Relaxed surfaces of ZrFe4P2 (P42/mnm)

Miller indices refer to the conventional cell with roughly a = 7.0 Å, c = 3.7 Å. A slab's termination, or an adsorbate's site, needn't be the most stable one. Unless it was free, the lattice is the bulk crystal's, which may come from another functional.

A (110) slab (16 Fe, 8 P and 4 Zr atoms, net moment 26.6 μB), relaxed in RPBE with the first 16 atoms held:
28
Lattice="3.6768 0 0 0 9.7882 0 0 0 23.547" pbc="T T F"
Fe 0 2.211 6.343
Fe 0 7.578 6.343
P 0 0 7.004
Fe 1.838 3.629 7.168
Fe 1.838 6.159 7.168
P 0 4.894 7.636
Fe 1.838 1.219 7.784
Fe 1.838 8.569 7.784
Fe 0 2.796 8.662
Fe 0 6.992 8.662
Zr 0 0 9.903
P 1.838 2.121 9.903
Zr 1.838 4.894 9.903
P 1.838 7.667 9.903
Fe 0 2.796 11.144
Fe 0 6.992 11.144
Fe 1.838 1.258 12.014
P 0 4.894 11.99
Fe 1.838 8.53 12.014
P 0 0 12.628
Fe 1.838 3.627 12.674
Fe 1.838 6.161 12.674
Fe 0 2.108 13.626
Fe 0 7.68 13.626
Zr 1.838 0 14.509
Zr 0 4.894 14.633
P 1.838 2.794 14.848
P 1.838 6.994 14.848

A (110) slab with H added as an adsorbate (32 Fe, 1 H, 16 P and 8 Zr atoms, net moment 49.9 μB), relaxed in RPBE with the first 32 atoms held:
57
Lattice="7.3536 0 0 0 9.7882 0 0 0 23.547" pbc="T T F"
Fe 0 2.211 6.343
Fe 3.677 2.211 6.343
Fe 0 7.578 6.343
Fe 3.677 7.578 6.343
P 0 0 7.004
P 3.677 0 7.004
Fe 1.838 3.629 7.168
Fe 5.515 3.629 7.168
Fe 1.838 6.159 7.168
Fe 5.515 6.159 7.168
P 0 4.894 7.636
P 3.677 4.894 7.636
Fe 1.838 1.219 7.784
Fe 5.515 1.219 7.784
Fe 1.838 8.569 7.784
Fe 5.515 8.569 7.784
Fe 0 2.796 8.662
Fe 3.677 2.796 8.662
Fe 0 6.992 8.662
Fe 3.677 6.992 8.662
Zr 0 0 9.903
Zr 3.677 0 9.903
P 1.838 2.121 9.903
P 5.515 2.121 9.903
Zr 1.838 4.894 9.903
Zr 5.515 4.894 9.903
P 1.838 7.667 9.903
P 5.515 7.667 9.903
Fe 0 2.796 11.144
Fe 3.677 2.796 11.144
Fe 0 6.992 11.144
Fe 3.677 6.992 11.144
Fe 1.816 1.256 12.02
Fe 5.538 1.256 12.02
P 0 4.894 11.964
P 3.677 4.894 11.982
Fe 1.816 8.532 12.02
Fe 5.538 8.532 12.02
P 3.677 0 12.585
P 0 0 12.726
Fe 1.814 3.628 12.663
Fe 5.539 3.628 12.663
Fe 1.814 6.16 12.663
Fe 5.539 6.16 12.663
Fe 0 2.091 13.641
Fe 3.677 2.169 13.566
Fe 3.677 7.619 13.566
Fe 0 7.697 13.641
Zr 2.023 0 14.602
Zr 5.331 0 14.602
Zr 0 4.894 14.624
Zr 3.677 4.894 14.609
P 1.837 2.812 14.816
P 5.516 2.812 14.816
P 1.837 6.976 14.816
P 5.516 6.976 14.816
H 3.677 0 15.807

A (110) slab with CH3 added as an adsorbate (1 C, 32 Fe, 3 H, 16 P and 8 Zr atoms, net moment 50.8 μB), relaxed in RPBE with the first 32 atoms held:
60
Lattice="7.3536 0 0 0 9.7882 0 0 0 23.547" pbc="T T F"
Fe 0 2.211 6.343
Fe 3.677 2.211 6.343
Fe 0 7.578 6.343
Fe 3.677 7.578 6.343
P 0 0 7.004
P 3.677 0 7.004
Fe 1.838 3.629 7.168
Fe 5.515 3.629 7.168
Fe 1.838 6.159 7.168
Fe 5.515 6.159 7.168
P 0 4.894 7.636
P 3.677 4.894 7.636
Fe 1.838 1.219 7.784
Fe 5.515 1.219 7.784
Fe 1.838 8.569 7.784
Fe 5.515 8.569 7.784
Fe 0 2.796 8.662
Fe 3.677 2.796 8.662
Fe 0 6.992 8.662
Fe 3.677 6.992 8.662
Zr 0 0 9.903
Zr 3.677 0 9.903
P 1.838 2.121 9.903
P 5.515 2.121 9.903
Zr 1.838 4.894 9.903
Zr 5.515 4.894 9.903
P 1.838 7.667 9.903
P 5.515 7.667 9.903
Fe 0 2.796 11.144
Fe 3.677 2.796 11.144
Fe 0 6.992 11.144
Fe 3.677 6.992 11.144
Fe 1.86 1.258 12.017
Fe 5.494 1.258 12.017
P 0 4.899 11.984
P 3.677 4.901 11.973
Fe 1.846 8.543 12.025
Fe 5.507 8.543 12.025
P 0 0.013 12.596
Fe 1.864 3.634 12.659
Fe 5.49 3.634 12.659
Fe 1.845 6.165 12.654
Fe 5.508 6.165 12.654
P 3.677 9.781 12.728
Fe 0 7.615 13.549
Fe 3.677 2.086 13.64
Fe 0 2.167 13.554
Fe 3.677 7.696 13.634
Zr 0 4.897 14.611
Zr 3.677 4.877 14.622
Zr 1.639 9.749 14.621
Zr 5.714 9.749 14.621
P 1.833 2.802 14.803
P 5.52 2.802 14.803
P 1.838 6.965 14.817
P 5.516 6.966 14.817
C 0 9.768 16.489
H 0.848 9.173 16.902
H 6.503 9.18 16.905
H 0.004 0.959 16.99
